Relaxed structures: I-42d CuGaTe2(110) on F-43m NbFeSb(110)

1 cell of CuGaTe2(110) on 2 of NbFeSb(110), with [1-1-1] along [1-1-2]; the film is strained by −1.3% and −1.6% in the plane and +1.1% along its normal. The learned potential PET-MAD placed the film on the substrate, for up to three pairs of terminations. DFT then relaxed up to 6 Å on each side of the interface, with the rest of the substrate held and the rest of the film rigid, and the same atoms of each slab alone.

The interface (11 Cu, 22 Fe, 11 Ga, 22 Nb, 22 Sb and 22 Te atoms), relaxed in r2SCAN+rVV10:
110
Lattice="4.1792 5.9102 0 -4.1792 5.9102 0 0 0 60.48" pbc="T T F"
Sb -0.003 3.039 7.683
Sb -0.003 8.949 7.683
Nb -0.002 0.054 7.975
Nb -0.002 5.965 7.975
Fe -2.087 7.39 8.037
Fe 2.092 7.39 8.037
Nb -2.089 2.962 9.878
Nb 2.09 2.962 9.878
Fe 0 4.489 9.943
Fe 0 10.399 9.943
Sb -2.09 5.913 10.013
Sb 2.09 5.913 10.013
Sb -0.001 2.97 12.015
Sb -0.001 8.88 12.015
Nb 0.001 0.015 12.073
Nb 0.001 5.925 12.073
Fe -2.09 7.399 12.081
Fe 2.089 7.399 12.081
Nb -2.09 2.955 14.136
Nb 2.09 2.955 14.136
Fe 0 4.433 14.136
Sb -2.09 5.91 14.136
Sb 2.09 5.91 14.136
Fe 0 10.343 14.136
Nb 0 0 16.226
Sb 0 2.955 16.226
Nb 0 5.91 16.226
Fe -2.09 7.388 16.226
Fe 2.09 7.388 16.226
Sb 0 8.865 16.226
Nb -2.09 2.955 18.316
Nb 2.09 2.955 18.316
Fe 0 4.433 18.316
Sb -2.09 5.91 18.316
Sb 2.09 5.91 18.316
Fe 0 10.343 18.316
Nb 0 0 20.405
Sb 0 2.955 20.405
Nb 0 5.91 20.405
Fe -2.09 7.388 20.405
Fe 2.09 7.388 20.405
Sb 0 8.865 20.405
Nb -2.09 2.955 22.495
Nb 2.09 2.955 22.495
Fe 0 4.433 22.495
Sb -2.09 5.91 22.495
Sb 2.09 5.91 22.495
Fe 0 10.343 22.495
Nb -0.003 0.006 24.571
Sb -0.002 2.962 24.588
Nb 0.002 5.918 24.571
Fe -2.093 7.389 24.57
Fe 2.092 7.387 24.577
Sb 0 8.873 24.604
Sb -2.091 5.891 26.627
Sb 2.088 5.889 26.645
Nb -2.066 2.945 26.706
Nb 2.063 2.951 26.697
Fe -0.007 4.443 26.697
Fe 0.004 10.362 26.706
Fe -2.101 7.354 28.639
Nb 0.017 0.06 28.744
Nb -0.022 5.922 28.726
Fe 2.098 7.333 28.675
Sb -0.002 8.835 28.742
Sb 0 2.995 28.868
Cu -0.069 4.54 30.93
Te 2.061 6.098 30.875
Te -2.027 6.256 30.924
Ga 0.153 10.34 30.95
Te 0.073 3.192 33.039
Cu -2.079 7.584 33.097
Ga 2.103 7.601 33.064
Te -0.05 9.096 33.183
Ga 0.021 4.656 35.23
Te -2.123 6.154 35.186
Te 2.156 6.164 35.277
Cu 0.014 10.573 35.258
Te 0.067 9.109 37.329
Te -0.035 3.2 37.421
Ga -2.073 7.609 37.376
Cu 2.106 7.598 37.375
Cu 0.016 4.643 39.521
Te 2.055 6.155 39.476
Ga 0.017 10.564 39.522
Te -2.023 6.154 39.568
Te 0.067 3.199 41.621
Cu -2.073 7.598 41.668
Ga 2.106 7.609 41.669
Te -0.036 9.11 41.714
Ga 0.017 4.653 43.814
Te -2.124 6.155 43.769
Cu 0.016 10.554 43.814
Te 2.156 6.154 43.861
Te 0.067 9.109 45.914
Te -0.035 3.2 46.007
Ga -2.073 7.609 45.962
Cu 2.106 7.598 45.961
Cu 0.026 4.659 48.097
Te 2.064 6.181 48.062
Ga -0.001 10.552 48.104
Te -2.04 6.152 48.179
Te 0.155 3.179 50.176
Ga 2.144 7.673 50.248
Te -0.066 9.075 50.266
Cu -2.042 7.381 50.456
Ga -0.114 5.185 51.808
Cu 0.092 11.063 51.768
Te 2.126 6.315 52.481
Te -2.131 6.3 52.79

The strained slab of I-42d CuGaTe2(110) alone (11 Cu, 11 Ga and 22 Te atoms), relaxed in r2SCAN+rVV10:
44
Lattice="4.1792 5.9102 0 -4.1792 5.9102 0 0 0 35.84" pbc="T T F"
Te -2.02 6.285 6.817
Te 2.073 6.302 7.112
Cu -0.062 5.141 7.809
Ga 0.135 11.083 7.783
Cu -2.118 7.399 9.127
Te 0.087 3.171 9.323
Ga 2.06 7.669 9.344
Te -0.137 9.087 9.415
Te -2.117 6.153 11.403
Ga 0.028 4.648 11.492
Te 2.143 6.183 11.529
Cu -0.002 10.571 11.491
Ga -2.083 7.61 13.628
Cu 2.096 7.599 13.628
Te 0.057 9.111 13.581
Te -0.045 3.201 13.674
Te 2.045 6.157 15.729
Cu 0.006 4.645 15.773
Te -2.033 6.155 15.821
Ga 0.007 10.565 15.774
Te 0.057 3.2 17.874
Cu -2.083 7.599 17.92
Ga 2.096 7.61 17.921
Te -0.046 9.112 17.966
Te -2.134 6.157 20.021
Ga 0.007 4.655 20.067
Te 2.146 6.155 20.113
Cu 0.006 10.555 20.066
Ga -2.083 7.61 22.214
Cu 2.096 7.599 22.213
Te 0.057 9.111 22.166
Te -0.045 3.201 22.259
Cu 0.016 4.66 24.349
Te 2.054 6.182 24.314
Te -2.05 6.153 24.431
Ga -0.011 10.553 24.356
Te 0.145 3.181 26.429
Ga 2.134 7.674 26.5
Te -0.076 9.076 26.518
Cu -2.052 7.382 26.709
Cu 0.082 11.065 28.021
Ga -0.124 5.186 28.06
Te 2.115 6.316 28.733
Te -2.141 6.301 29.042
